Relaxed point defects in Zn4Se3S (R3m)

Each is one defect in a periodic cell, named by the atoms that it adds and removes. Nearby atoms may have rearranged, and its site needn't be the most stable one. Unless it was free, the lattice is the bulk crystal's, which may come from another functional.

One Zn vacancy (S8Se24Zn31), relaxed in r2SCAN:
63
Lattice="1.9786 -10.2812 0 -9.8931 -3.4271 0 -9.8931 -7.9965 -12.9302" pbc="T T T"
S -15.83 -18.278 -10.606
S -11.871 -18.274 -10.603
S -13.853 -14.849 -10.606
S -9.897 -14.849 -10.601
S -15.826 -11.423 -10.602
S -11.871 -11.423 -10.598
S -7.919 -11.428 -10.605
S -9.893 -7.997 -10.607
Zn -13.853 -17.134 -9.904
Zn -9.888 -17.132 -9.9
Zn -15.836 -13.711 -9.911
Zn -11.872 -13.706 -9.902
Zn -7.919 -13.711 -9.903
Zn -13.843 -10.279 -9.906
Zn -9.891 -10.283 -9.897
Zn -7.917 -6.854 -9.901
Se -11.871 -13.708 -7.438
Se -7.915 -13.715 -7.438
Se -3.958 -13.706 -7.439
Se -13.842 -10.273 -7.436
Se -9.888 -10.271 -7.437
Se -5.944 -10.275 -7.441
Se -11.858 -6.86 -7.439
Se -7.919 -6.86 -7.443
Zn -11.858 -16.001 -6.592
Zn -13.853 -12.562 -6.595
Zn -9.888 -12.554 -6.591
Zn -5.94 -12.561 -6.592
Zn -5.943 -5.719 -6.59
Zn -7.908 -15.992 -6.527
Zn -11.866 -9.139 -6.521
Zn -7.909 -9.135 -6.515
Se -9.892 -12.576 -4.141
Se -5.962 -12.556 -4.14
Se -1.966 -12.577 -4.142
Se -11.737 -9.077 -4.113
Se -8.056 -9.056 -4.114
Se -3.971 -9.125 -4.144
Se -9.879 -5.842 -4.12
Se -5.927 -5.708 -4.14
Zn -9.824 -14.901 -3.32
Zn -3.954 -11.431 -3.306
Zn -7.937 -11.337 -3.323
Zn -6.019 -8.032 -3.336
Zn -1.981 -7.927 -3.324
Zn -7.969 -4.607 -3.324
Zn -3.876 -4.624 -3.326
Se -0.005 -4.565 -0.997
Se -7.934 -11.411 -0.862
Se -3.958 -11.422 -0.856
Se -5.952 -7.987 -0.869
Se -1.968 -7.988 -0.863
Se -7.916 -4.58 -0.861
Se -3.942 -4.564 -0.863
Se -1.975 -1.158 -0.861
Zn -7.917 -13.707 -0.02
Zn -5.953 -10.272 -0.018
Zn -1.968 -10.279 -0.014
Zn -7.995 -6.902 -0.025
Zn -3.961 -6.855 -0.021
Zn -0.006 -6.754 -0.018
Zn -1.896 -3.479 -0.014
Zn -5.932 -3.439 -0.014
